Relaxed point defects in Pt3Ge2 (Cmcm)

Each is one defect in a periodic cell, named by the atoms that it adds and removes. Nearby atoms may have rearranged, and its site needn't be the most stable one. Unless it was free, the lattice is the bulk crystal's, which may come from another functional.

One interstitial H atom (Ge16HPt24), relaxed in r2SCAN with the lattice free:
41
Lattice="5.1894 6.2152 0 1.7118 -6.1998 7.576 1.7117 -6.1998 -7.5759" pbc="T T T"
Pt 3.476 -4.168 -7.131
H 2.933 -5.015 -5.653
Ge 5.194 -2.952 -5.653
Pt 5.38 -0.404 -5.653
Pt 3.476 -4.168 -4.174
Ge 6.883 0.03 -3.529
Pt 3.394 -8.221 -3.294
Pt 1.705 -1.98 -3.307
Pt 5.176 -1.971 -3.312
Pt 3.618 -5.782 -1.866
Pt 6.65 -5.794 -1.873
Ge 6.866 -3.224 -1.86
Pt 4.938 0.406 -1.856
Ge 5.155 2.976 -1.869
Ge 3.468 -3.176 -1.841
Pt 3.417 -8.18 -0.422
Pt 1.683 -2.021 -0.435
Pt 5.204 -1.987 -0.394
Ge 1.699 -6.144 -0.149
Ge 5.156 -6.254 0.216
Ge 3.43 -0.114 0.185
Pt 3.464 -4.218 0.476
Pt 6.913 -4.226 0.464
Pt 5.134 1.965 0.465
Ge 3.36 -9.142 1.923
Pt 3.209 -6.606 1.923
Ge 1.684 -3.099 1.923
Ge 5.196 -3.004 1.923
Pt 1.509 -0.551 1.923
Pt 5.343 -0.408 1.923
Pt 3.464 -4.218 3.371
Pt 6.913 -4.226 3.382
Pt 5.134 1.965 3.381
Ge 5.156 -6.254 3.63
Ge 3.43 -0.114 3.661
Ge 1.699 -6.144 3.996
Pt 5.204 -1.987 4.241
Pt 3.618 -5.782 5.712
Ge 3.468 -3.176 5.688
Pt 5.176 -1.971 7.159
Ge 6.883 0.03 7.375
